Relaxed crystal structures

Mn3S4 (C2/m), relaxed in r2SCAN+rVV10:
{"group": "C2/m", "cell": {"a": 6.558, "b": 3.553, "c": 12.093, "beta": 95.91}, "sites": [["Mn", "2a", 0, 0, 0], ["Mn", "4i", 0.3403, 0, 0.6991], ["S", "4i", 0.3366, 0, 0.8927], ["S", "4i", 0.344, 0, 0.3741]]}

Mn2(CN2)S2 (C2/m), relaxed in r2SCAN+rVV10:
{"group": "C2/m", "cell": {"a": 6.425, "b": 3.097, "c": 10.578, "beta": 86.38}, "sites": [["C", "2a", 0, 0, 0], ["N", "4i", -0.0767, 0, 0.1086], ["Mn", "4i", 0.3439, 0, 0.2318], ["S", "4i", 0.6636, 0, 0.3509]]}

Mn3N4 (P-3m1), relaxed in r2SCAN+rVV10:
{"group": "P-3m1", "cell": {"a": 3.01, "c": 9.465}, "sites": [["Mn", "1b", 0, 0, 0.5], ["Mn", "2d", "1/3", "2/3", 0.2022], ["N", "2d", "1/3", "2/3", 0.8515], ["N", "2d", "1/3", "2/3", 0.3954]]}

MnNS (C2/m), relaxed in r2SCAN+rVV10:
{"group": "C2/m", "cell": {"a": 6.872, "b": 4.051, "c": 9.546, "beta": 97.92}, "sites": [["Mn", "4i", 0.1575, 0, 0.397], ["N", "4i", 0.0675, 0, 0.0378], ["S", "4i", 0.1915, 0, 0.6584]]}

Mn3(SCN)2S2 (C2/m), relaxed in r2SCAN+rVV10:
{"group": "C2/m", "cell": {"a": 6.55, "b": 3.721, "c": 17.088, "beta": 98.51}, "sites": [["Mn", "2a", 0, 0, 0], ["Mn", "4i", 0.0553, 0, 0.6386], ["C", "4i", 0.2002, 0, 0.8279], ["N", "4i", 0.1235, 0, 0.7619], ["S", "4i", 0.294, 0, 0.4075], ["S", "4i", 0.3161, 0, 0.9218]]}

Mn3C6N8S3 (P-6), relaxed in r2SCAN+rVV10:
{"group": "P-6", "cell": {"a": 7.047, "c": 6.725}, "sites": [["N", "1a", 0, 0, 0], ["N", "1c", "1/3", "2/3", 0], ["C", "3j", 0.2132, 0.7847, 0], ["C", "3j", 0.8866, 0.1122, 0], ["N", "3j", 0.3308, 0.0021, 0], ["N", "3j", 0.9975, 0.6687, 0], ["Mn", "3k", 0.3508, 0.0122, 0.5], ["S", "3k", 0.6716, -0.0101, 0.5]]}

Mn3C6N8S3 (P-6), relaxed in r2SCAN+U+rVV10:
{"group": "P-6", "cell": {"a": 7.066, "c": 6.755}, "sites": [["N", "1a", 0, 0, 0], ["N", "1c", "1/3", "2/3", 0], ["C", "3j", 0.2129, 0.7849, 0], ["C", "3j", 0.8868, 0.112, 0], ["N", "3j", 0.3302, 0.0019, 0], ["N", "3j", 0.9977, 0.6693, 0], ["Mn", "3k", 0.3507, 0.0119, 0.5], ["S", "3k", 0.6718, -0.0099, 0.5]]}
